Relaxed crystal structures

CoBe4B (F-43m), relaxed in PBE:
{"group": "F-43m", "cell": {"a": 5.634}, "sites": [["Co", "4a", 0, 0, 0], ["Be", "16e", 0.625, 0.625, 0.625], ["B", "4c", 0.25, 0.25, 0.25]]}

MnBe4P (F-43m), relaxed in r2SCAN:
{"group": "F-43m", "cell": {"a": 5.849}, "sites": [["Mn", "4a", 0, 0, 0], ["Be", "16e", 0.6262, 0.6262, 0.6262], ["P", "4c", 0.25, 0.25, 0.25]]}

VMoBe4 (F-43m), relaxed in r2SCAN:
{"group": "F-43m", "cell": {"a": 6.215}, "sites": [["Mo", "4a", 0, 0, 0], ["Be", "16e", 0.6252, 0.6252, 0.6252], ["V", "4c", 0.25, 0.25, 0.25]]}

MoBe4Si (F-43m), relaxed in r2SCAN:
{"group": "F-43m", "cell": {"a": 6.151}, "sites": [["Mo", "4a", 0, 0, 0], ["Be", "16e", 0.6279, 0.6279, 0.6279], ["Si", "4c", 0.25, 0.25, 0.25]]}

VMnBe4 (F-43m), relaxed in PBE:
{"group": "F-43m", "cell": {"a": 6.006}, "sites": [["Mn", "4a", 0, 0, 0], ["Be", "16e", 0.6254, 0.6254, 0.6254], ["V", "4c", 0.25, 0.25, 0.25]]}
